Relaxed surfaces of In5Se2Lu5Te8 (R-3m)

Miller indices refer to the conventional cell with roughly a = 4.3 Å, c = 122.5 Å. A slab's termination, or an adsorbate's site, needn't be the most stable one. Unless it was free, the lattice is the bulk crystal's, which may come from another functional.

A (0001) slab (10 In, 10 Lu, 4 Se and 16 Te atoms), relaxed in r2SCAN:
40
Lattice="4.2625 0 0 0 7.3829 0 0 0 55.7034" pbc="T T F"
In 0 0.147 8.019
Se 2.131 6.226 9.824
Se 0 2.412 9.893
Lu 2.131 1.251 11.345
Lu 0 4.906 11.289
Te 2.131 3.733 13.078
Te 0 7.351 13.112
In 2.131 6.16 15.414
In 0 2.456 15.526
Te 0 0.004 17.84
Te 2.131 3.691 17.839
Lu 2.131 1.231 19.598
Lu 0 4.926 19.597
Te 0 2.465 21.357
Te 2.131 6.152 21.356
In 0 0.001 23.729
In 2.131 3.691 23.72
Te 0 2.461 26.093
Te 2.131 6.153 26.093
Lu 2.131 1.23 27.852
Lu 0 4.922 27.852
Te 0 0 29.61
Te 2.131 3.691 29.61
In 0 2.46 31.974
In 2.131 6.152 31.984
Te 2.131 3.692 34.348
Te 0 7.379 34.346
Lu 2.131 1.23 36.105
Lu 0 4.918 36.106
Te 0 2.457 37.863
Te 2.131 6.152 37.865
In 0 0.005 40.178
In 2.131 3.684 40.289
Te 0 2.493 42.591
Te 2.131 6.111 42.626
Lu 2.131 1.21 44.358
Lu 0 4.937 44.414
Se 0 0.049 45.81
Se 2.131 3.618 45.879
In 0 2.314 47.684

A (0001) slab (5 In, 5 Lu, 2 Se and 8 Te atoms), relaxed in r2SCAN with the first 14 atoms held:
20
Lattice="4.2625 0 0 -2.1312 3.6914 0 0 0 53.3354" pbc="T T F"
In 0 0 13.505
Te 2.131 1.23 15.873
Lu 0 2.461 17.632
Te 0 0 19.39
In 2.131 1.23 21.758
Te 0 0 24.128
Lu 0 2.461 25.906
Se 2.131 1.23 27.368
In 0 0 29.61
Se 0 2.461 31.852
Lu 2.131 1.23 33.315
Te 0 0 35.092
In 0 2.461 37.463
Te 0 0 39.83
Te 0 0 7.918
Lu 0 2.461 9.518
Te 2.131 1.23 11.426
Lu 2.131 1.23 41.556
Te 0 2.461 43.358
In 0 0 45.634
